Relaxed surfaces of TmScB2O6 (R-3)

Miller indices refer to the conventional cell with roughly a = 4.8 Å, c = 15.8 Å. A slab's termination, or an adsorbate's site, needn't be the most stable one. Unless it was free, the lattice is the bulk crystal's, which may come from another functional.

A (10-14) slab (8 B, 24 O, 4 Sc and 4 Tm atoms), relaxed in r2SCAN:
40
Lattice="4.8375 0 0 0 7.6669 0 0 0 25.6412" pbc="T T F"
O 4.171 7.151 7.738
O 0.932 3.435 7.799
B 0.023 0.421 8.412
O 1.423 0.47 8.406
O 3.541 4.142 8.411
B 0.086 4.204 8.518
Sc 2.383 2.357 8.622
Tm 2.508 6.144 8.576
O 4.183 1.35 9.227
O 0.635 5.132 9.417
O 1.807 2.593 10.57
O 3.152 6.433 10.618
Tm 4.803 1.539 11.344
B 2.438 3.518 11.388
O 3.81 3.552 11.408
Sc 0.032 5.384 11.374
O 1.043 7.249 11.375
B 2.415 7.271 11.436
O 1.697 4.355 12.181
O 3.063 0.49 12.258
O 4.193 5.687 13.383
O 0.721 1.822 13.46
O 3.446 2.625 14.234
B 0.004 6.573 14.205
Sc 2.386 0.793 14.267
B 4.818 2.659 14.254
Tm 2.453 4.638 14.297
O 1.376 6.595 14.267
O 4.104 7.411 15.023
O 0.612 3.584 15.071
O 1.784 1.046 16.224
O 3.073 4.828 16.414
Sc 0.035 3.82 17.019
Tm 4.748 0.033 17.065
B 2.333 1.973 17.123
O 3.716 2.035 17.231
O 0.995 5.707 17.236
B 2.396 5.757 17.23
O 1.487 2.742 17.842
O 3.085 6.693 17.903

A (01-12) slab (6 B, 18 O, 3 Sc and 3 Tm atoms), relaxed in r2SCAN:
30
Lattice="4.8375 0 0 0 5.9481 0 0 0 26.3417" pbc="T T F"
O 1.141 5.18 7.942
B 4.685 5.101 8.279
O 3.853 0.27 8.471
O 4.085 3.893 8.653
Sc 2.422 4.978 9.414
Tm 4.732 1.986 9.516
O 1.796 2.973 10.136
O 0.885 0.162 10.465
B 2.399 2.533 11.306
O 3.521 5.542 11.258
O 3.783 2.541 11.364
B 0.054 5.494 11.364
O 1.686 2.046 12.367
O 0.645 4.85 12.436
Tm 2.419 0.047 13.171
Sc 0 3.021 13.171
O 4.193 1.192 13.906
O 3.152 3.996 13.975
B 4.783 0.548 14.977
O 1.055 3.501 14.978
B 2.438 3.509 15.036
O 1.317 0.5 15.084
O 3.952 5.88 15.876
O 3.041 3.069 16.205
Tm 0.106 4.056 16.826
Sc 2.416 1.063 16.927
O 0.753 2.149 17.689
O 0.984 5.772 17.871
B 0.152 0.94 18.063
O 3.696 0.861 18.4

A (10-17) slab (24 B, 72 O, 12 Sc and 12 Tm atoms), relaxed in r2SCAN:
120
Lattice="9.6749 0 0 -2.4187 11.0966 0 0 0 27.2327" pbc="T T F"
O 6.278 0.914 7.712
O 3.896 0.959 7.793
O 1.45 0.971 7.869
B 5.142 1.544 8.013
Tm 2.781 2.712 8.345
O 6.825 7.774 8.536
B 0.377 1.506 8.561
O 5.027 2.824 8.559
O 1.317 8.565 8.618
Sc 0.256 10.655 8.823
O 8.968 0.794 8.882
O 3.745 8.975 8.93
Sc 4.828 10.901 8.942
O 0.638 2.827 8.964
B 2.407 9.221 9.119
B 7.193 8.901 9.159
O -1.168 9.295 9.236
O 3.217 4.557 9.499
O 8.307 5.023 9.669
Tm -0.205 7.245 9.653
O 2.069 10.381 9.831
O 6.231 9.556 9.948
Tm 5.107 7.549 9.955
O 5.943 5.472 10.088
O 1.148 5.564 10.059
B 2.518 5.587 10.085
B 7.286 5.707 10.231
Sc 4.946 3.744 10.446
O 1.795 0.693 10.584
O 6.802 0.721 10.709
Sc 0 3.833 10.658
O 3.172 6.635 10.691
O 3.718 1.985 10.758
O 7.655 6.844 10.944
B 2.369 1.853 11.067
B 7.348 1.915 11.151
O 8.691 2.05 11.298
O 6.512 2.929 11.548
O 0.597 8.099 11.504
Tm 7.123 11.051 11.458
O 1.7 2.884 11.672
Tm 4.851 0.18 11.767
O 5.422 8.066 12.052
B -0.049 9.175 12.091
O -1.417 9.222 12.191
O 3.396 9.269 12.192
O 4.31 4.395 12.396
B 4.758 9.22 12.396
Sc 2.35 7.375 12.524
O -0.768 4.574 12.558
O 0.694 10.222 12.582
Sc 7.289 7.453 12.861
O 5.469 10.306 12.851
O 1.323 5.587 13.004
B 4.793 5.484 13.081
B -0.053 5.6 13.132
O 0.688 0.751 13.445
O 6.132 5.646 13.387
O 5.798 1.015 13.612
Tm 7.198 3.619 13.639
Tm 2.477 3.762 13.594
O 3.877 6.366 13.621
O 3.543 1.735 13.845
O -0.688 6.63 13.787
B 0.053 1.781 14.101
O 8.352 1.794 14.229
B 4.882 1.897 14.152
O 1.787 8.171 14.381
Sc -0.033 11.025 14.372
Sc 7.325 0.006 14.709
O 0.768 2.807 14.675
O 6.562 8.256 14.651
O 5.365 2.986 14.837
B 2.498 9.258 14.837
O 3.86 9.208 15.041
O -1.001 9.256 15.042
B 7.306 9.303 15.142
O 1.834 10.412 15.181
Tm 4.824 7.201 15.466
O 7.975 4.497 15.56
O 3.162 4.452 15.685
O 6.659 10.379 15.728
Tm 0.133 7.426 15.775
O 0.984 5.331 15.935
B 2.327 5.466 16.082
B 7.306 5.528 16.165
O 2.02 0.537 16.289
O 6.503 0.746 16.542
O 5.957 5.396 16.474
O 2.873 6.66 16.524
Sc 0 3.548 16.575
O 7.88 6.688 16.649
Sc 4.729 3.637 16.787
B 2.389 1.674 17.002
B 7.157 1.794 17.147
O 3.732 1.909 17.145
O 8.527 1.817 17.174
O 1.025 8.922 17.285
Tm 2.15 10.929 17.278
O 5.187 8.097 17.402
Tm 0.205 0.136 17.58
O 1.368 2.358 17.563
O 6.457 2.824 17.733
O -1.251 9.182 17.997
B 4.849 9.256 18.113
B 0.063 9.577 18.073
O -0.638 4.554 18.269
Sc 2.428 7.577 18.291
O 3.511 9.503 18.302
O 0.707 6.587 18.351
Sc 7 7.822 18.41
O 5.939 9.912 18.615
O 4.648 4.557 18.674
B -0.377 5.875 18.672
O 0.432 10.704 18.697
Tm 6.894 4.669 18.888
B 4.533 5.837 19.22
O 5.779 6.422 19.44
O 8.225 6.41 19.364
O 3.396 6.467 19.521
